Relaxed structures: Fd-3m MgSc2S4(100) on P42/mnm MgSb2O6(001)

2 cells of MgSc2S4(100) on 5 of MgSb2O6(001), with [010] along [120]; the film is strained by −2.2% and −2.2% in the plane and +2.4% along its normal. The learned potential PET-MAD placed the film on the substrate, for up to three pairs of terminations. DFT then relaxed up to 6 Å on each side of the interface, with the rest of the substrate held and the rest of the film rigid, and the same atoms of each slab alone.

The interface (34 Mg, 120 O, 56 S, 40 Sb and 28 Sc atoms), relaxed in r2SCAN+rVV10:
278
Lattice="4.6503 9.3006 0 -9.3006 4.6503 0 0 0 51.84" pbc="T T F"
O -5.927 3.37 6.808
O -1.277 3.37 6.808
O -8.02 5.928 6.812
O -3.37 5.928 6.812
O 1.28 5.928 6.812
O -5.927 8.02 6.808
O -1.277 8.02 6.808
O 3.373 8.02 6.808
O -3.37 10.578 6.812
O 1.28 10.578 6.812
Sb 0 0 7.248
Sb -4.65 4.65 7.248
Sb 0 4.65 7.248
Sb -4.65 9.3 7.248
Sb 0 9.3 7.248
Mg -2.326 2.324 8.422
Mg -6.976 6.974 8.422
Mg -2.326 6.974 8.422
Mg 2.325 6.974 8.422
Mg -2.326 11.624 8.422
O -0.915 0.913 8.724
O -3.736 3.735 8.723
O 0.914 3.735 8.723
O -5.565 5.564 8.724
O -0.915 5.564 8.724
O -3.736 8.385 8.723
O 0.914 8.385 8.723
O -5.565 10.214 8.724
O -0.915 10.214 8.724
O -3.736 13.035 8.723
O -6.056 3.246 10.219
O -1.405 3.246 10.219
O -7.896 6.054 10.22
O -3.246 6.054 10.22
O 1.405 6.054 10.22
O -6.056 7.896 10.219
O -1.405 7.896 10.219
O 3.245 7.897 10.219
O -3.246 10.704 10.22
O 1.405 10.704 10.22
Sb -9.299 4.649 10.259
Sb -4.649 4.649 10.259
Sb 0.001 4.649 10.259
Sb -4.649 9.299 10.259
Sb 0.001 9.299 10.259
O -0.921 0.924 11.725
Sb -2.325 2.325 11.718
O -3.727 3.727 11.725
O 0.923 3.727 11.725
O -5.572 5.574 11.725
O -0.921 5.574 11.725
Sb -6.975 6.975 11.718
Sb -2.325 6.975 11.718
Sb 2.326 6.975 11.718
O -3.727 8.378 11.725
O 0.923 8.378 11.725
O -5.572 10.225 11.725
O -0.921 10.225 11.725
Sb -2.325 11.625 11.718
O -3.727 13.028 11.725
Mg 0 0 13.288
O -6.087 3.213 13.288
O -1.437 3.213 13.288
Mg -4.65 4.65 13.288
Mg 0 4.65 13.288
O -7.864 6.087 13.288
O -3.213 6.087 13.288
O 1.437 6.087 13.288
O -6.087 7.864 13.288
O -1.437 7.864 13.288
O 3.213 7.864 13.288
Mg -4.65 9.301 13.288
Mg 0 9.301 13.288
O -3.213 10.737 13.288
O 1.437 10.737 13.288
Sb -2.325 2.325 14.838
Sb -6.975 6.975 14.838
Sb -2.325 6.975 14.838
Sb 2.325 6.975 14.838
Sb -2.325 11.626 14.838
O -0.921 0.921 14.873
O -3.729 3.729 14.873
O 0.921 3.729 14.873
O -5.571 5.571 14.873
O -0.921 5.571 14.873
O -3.729 8.38 14.873
O 0.921 8.38 14.873
O -5.571 10.221 14.873
O -0.921 10.221 14.873
O -3.729 13.03 14.873
O -6.055 3.246 16.329
O -1.404 3.246 16.329
O -7.896 6.055 16.329
O -3.246 6.055 16.329
O 1.404 6.055 16.329
O -6.055 7.896 16.329
O -1.404 7.896 16.329
O 3.246 7.896 16.329
O -3.246 10.705 16.329
O 1.404 10.705 16.329
Sb 0 0 16.364
Sb -4.65 4.65 16.364
Sb 0 4.65 16.364
Sb -4.65 9.301 16.364
Sb 0 9.301 16.364
O -0.888 0.888 17.915
Mg -2.325 2.325 17.915
O -3.762 3.762 17.915
O 0.888 3.762 17.915
O -5.539 5.539 17.915
O -0.888 5.539 17.915
Mg -6.975 6.975 17.915
Mg -2.325 6.975 17.915
Mg 2.325 6.975 17.915
O -3.762 8.412 17.915
O 0.888 8.412 17.915
O -5.539 10.189 17.915
O -0.888 10.189 17.915
Mg -2.325 11.626 17.915
O -3.762 13.063 17.915
Sb 0.027 4.633 19.442
O -1.434 7.921 19.439
O -1.402 3.236 19.485
Sb -4.667 4.651 19.473
O -7.854 6.007 19.534
O -3.261 6.039 19.453
O 1.46 6.005 19.494
O -6.074 7.92 19.531
O 3.279 7.88 19.493
Sb -4.645 9.309 19.486
Sb -0.027 9.307 19.453
O -3.222 10.705 19.549
O 1.367 10.734 19.485
Sb -4.646 13.945 19.481
O -6.11 3.305 19.561
O 0.972 8.407 20.85
O 0.876 3.641 20.947
O -0.915 5.544 20.856
Sb -2.327 6.94 20.911
O -0.94 0.937 20.962
Sb -2.344 2.335 20.96
O -3.727 3.756 20.966
O -5.483 5.644 21.005
Sb -6.966 6.97 21.03
Sb 2.355 6.957 20.991
O -3.738 8.337 20.968
O -5.477 10.257 21.01
O -0.912 10.306 20.979
O -3.815 13.018 21.037
Sb -2.357 11.663 21.07
O -1.226 7.892 22.162
Mg -0.056 4.653 22.447
O 1.457 5.915 22.385
Mg 0.131 9.31 22.439
O -1.41 3.226 22.529
O 1.406 10.798 22.524
Mg -4.52 4.733 22.622
O -7.749 6.034 22.626
O -2.838 5.996 22.59
O 2.845 7.92 22.615
O -6.16 8.008 22.587
Mg -4.492 9.259 22.649
Mg 4.334 9.251 22.633
O -6.171 3.373 22.652
O -3.198 10.854 22.702
Sb -1.649 7.09 23.895
O -3.1 8.409 23.916
Sb -2.372 2.483 24.074
O -3.977 3.536 24.129
O -0.284 5.704 24.103
Sb -6.695 6.877 24.134
Sb 1.594 6.907 24.132
O -1.354 0.834 24.245
O -5.057 5.952 24.161
O 0.107 8.285 24.17
Sb -2.582 12.061 24.221
O -4.232 13.007 24.275
O -5.135 9.88 24.592
O 0.957 2.355 25.104
Sc 0.067 0.659 25.585
Mg -4.113 4.823 25.598
S -6.11 8.964 25.558
O -2.381 10.689 25.552
Sc -3.527 9.054 25.684
S -6.686 4.473 25.955
S -2.438 6.717 26.125
S -1.934 3.37 26.203
S 0.111 9.153 28.016
S -0.588 0.927 28.095
S -6.783 7.099 28.209
Sc 0.046 3.424 28.323
Mg -5.757 9.654 28.273
S 1.215 5.742 28.385
Sc -1.052 6.973 28.425
S -3.382 8.472 28.357
S -4.219 11.674 28.415
Sc -1.878 10.559 28.488
Sc -7.555 4.647 28.551
S -5.363 3.429 28.658
S -2.091 4.682 28.697
Mg 1.978 9.765 29.476
Mg -4.967 7.269 29.8
S 0.295 3.458 30.902
S -7.749 4.514 31.037
S -0.896 6.864 30.975
S -2.073 10.469 31.001
Sc -4.368 11.611 31.049
Sc -5.433 3.35 31.14
Sc -1.994 4.519 31.134
Sc 1.389 5.786 31.05
S -5.586 9.33 31.067
S -3.147 2.213 31.236
S 2.622 8.028 31.174
S -4.299 5.631 31.316
Mg -8.429 6.327 32.462
Mg -1.453 8.652 32.462
S -5.456 3.45 33.695
S -2.096 4.548 33.696
S 1.52 5.775 33.695
S -4.421 11.524 33.696
Sc -3.195 2.255 33.824
Sc -4.357 5.742 33.821
Sc 2.618 8.068 33.821
Sc -5.52 9.23 33.824
S -0.934 1.061 33.948
S -6.618 6.938 33.948
S -3.259 8.036 33.948
S 0.357 9.263 33.948
Mg -0.289 5.168 35.182
Mg -2.614 12.143 35.182
S -3.163 2.194 36.418
S -4.387 5.811 36.414
S 2.589 8.136 36.414
S -5.488 9.17 36.418
Sc -0.869 1.099 36.541
Sc -6.681 6.908 36.544
Sc -3.194 8.074 36.541
Sc 0.295 9.233 36.544
S 0.327 3.358 36.669
S -7.877 4.648 36.671
S -0.901 6.973 36.671
S -1.998 10.333 36.669
Mg -3.778 4.002 37.904
Mg -6.104 10.978 37.904
S -0.859 1.153 39.118
S -6.815 6.867 39.11
S -3.184 8.128 39.118
S 0.16 9.192 39.11
Sc 0.236 3.471 39.215
Sc -2.09 10.446 39.215
S -5.677 3.507 39.297
Sc -7.975 4.594 39.328
S 1.299 5.832 39.297
Sc -1 6.919 39.328
S -2.031 4.606 39.514
S -4.357 11.582 39.514
Mg -4.914 7.237 40.529
Mg 2.061 9.562 40.529
S 0.459 3.568 41.7
S -1.866 10.544 41.7
S -3.345 2.246 41.777
Sc -5.531 3.556 41.753
Sc 1.444 5.881 41.753
S -5.67 9.222 41.777
S -7.853 4.474 42.053
S -0.877 6.8 42.053
Sc -1.881 4.285 42.259
Sc -4.206 11.261 42.259
S -4.246 5.704 42.391
S 2.729 8.029 42.391
Mg 0.892 1.98 43.536
Mg -1.433 8.956 43.536
Sc -5.008 7.852 43.782
Sc 1.968 10.177 43.782
S -1.316 2.818 44.343
S -3.641 9.793 44.343
S -6.79 7.266 45.095
S 0.185 9.591 45.095

The strained slab of Fd-3m MgSc2S4(100) alone (14 Mg, 56 S and 28 Sc atoms), relaxed in r2SCAN+rVV10:
98
Lattice="4.6503 9.3006 0 -9.3006 4.6503 0 0 0 33.6" pbc="T T F"
S -2.813 2.382 6.897
S -5.151 9.356 6.897
S -2.61 6.209 7.625
S -4.934 13.182 7.626
Sc -4.561 7.566 8.195
Sc 2.417 9.891 8.195
Mg -3.468 4.011 8.439
Mg -5.796 10.986 8.441
S -6.725 6.816 9.58
S 0.251 9.142 9.579
Sc -8.15 4.449 9.706
Sc -1.175 6.774 9.706
S -5.628 3.451 9.92
S 1.347 5.777 9.921
S -0.885 1.256 10.215
Sc 0.422 3.45 10.205
S -3.211 8.233 10.213
Sc -1.903 10.425 10.206
S -1.888 4.434 10.283
S -4.213 11.409 10.283
Mg -5.214 7.476 11.449
Mg 1.761 9.801 11.449
S -7.818 4.603 12.459
S -0.843 6.929 12.458
Sc -5.504 3.57 12.637
Sc 1.471 5.895 12.638
S 0.39 3.591 12.669
S -1.935 10.567 12.669
Sc -1.973 4.664 12.767
Sc -4.298 11.639 12.767
S -3.228 2.409 12.87
S -4.294 5.756 12.861
S 2.681 8.081 12.861
S -5.554 9.385 12.87
Mg -8.427 6.342 14.077
Mg -1.451 8.667 14.077
S -5.454 3.465 15.31
S -2.094 4.563 15.312
S 1.522 5.79 15.31
S -4.419 11.539 15.312
Sc -3.193 2.27 15.439
Sc -4.356 5.757 15.436
Sc 2.62 8.082 15.436
Sc -5.518 9.245 15.439
S -0.932 1.076 15.564
S -6.616 6.953 15.564
S -3.257 8.051 15.564
S 0.359 9.278 15.564
Mg -0.288 5.183 16.798
Mg -2.613 12.158 16.798
S -3.161 2.209 18.034
S -4.385 5.826 18.03
S 2.591 8.151 18.03
S -5.486 9.185 18.034
Sc -0.867 1.113 18.157
Sc -6.679 6.923 18.16
Sc -3.192 8.089 18.157
Sc 0.297 9.248 18.16
S 0.329 3.373 18.284
S -7.875 4.663 18.287
S -0.899 6.988 18.287
S -1.996 10.348 18.284
Mg -3.777 4.017 19.52
Mg -6.102 10.993 19.52
S -0.857 1.168 20.733
S -6.813 6.882 20.725
S -3.182 8.143 20.733
S 0.162 9.207 20.725
Sc 0.237 3.486 20.831
Sc -2.088 10.461 20.831
S -5.675 3.522 20.913
Sc -7.973 4.609 20.944
S 1.301 5.847 20.913
Sc -0.998 6.934 20.944
S -2.03 4.621 21.13
S -4.355 11.597 21.13
Mg -4.912 7.252 22.145
Mg 2.063 9.577 22.145
S 0.461 3.583 23.316
S -1.864 10.559 23.316
S -3.343 2.261 23.393
Sc -5.529 3.571 23.369
Sc 1.446 5.896 23.369
S -5.669 9.237 23.393
S -7.851 4.489 23.669
S -0.876 6.815 23.669
Sc -1.879 4.3 23.875
Sc -4.204 11.275 23.875
S -4.245 5.719 24.007
S 2.731 8.044 24.007
Mg 0.894 1.995 25.152
Mg -1.431 8.971 25.152
Sc -5.006 7.867 25.398
Sc 1.97 10.192 25.398
S -1.314 2.833 25.959
S -3.639 9.808 25.959
S -6.788 7.281 26.711
S 0.187 9.606 26.711
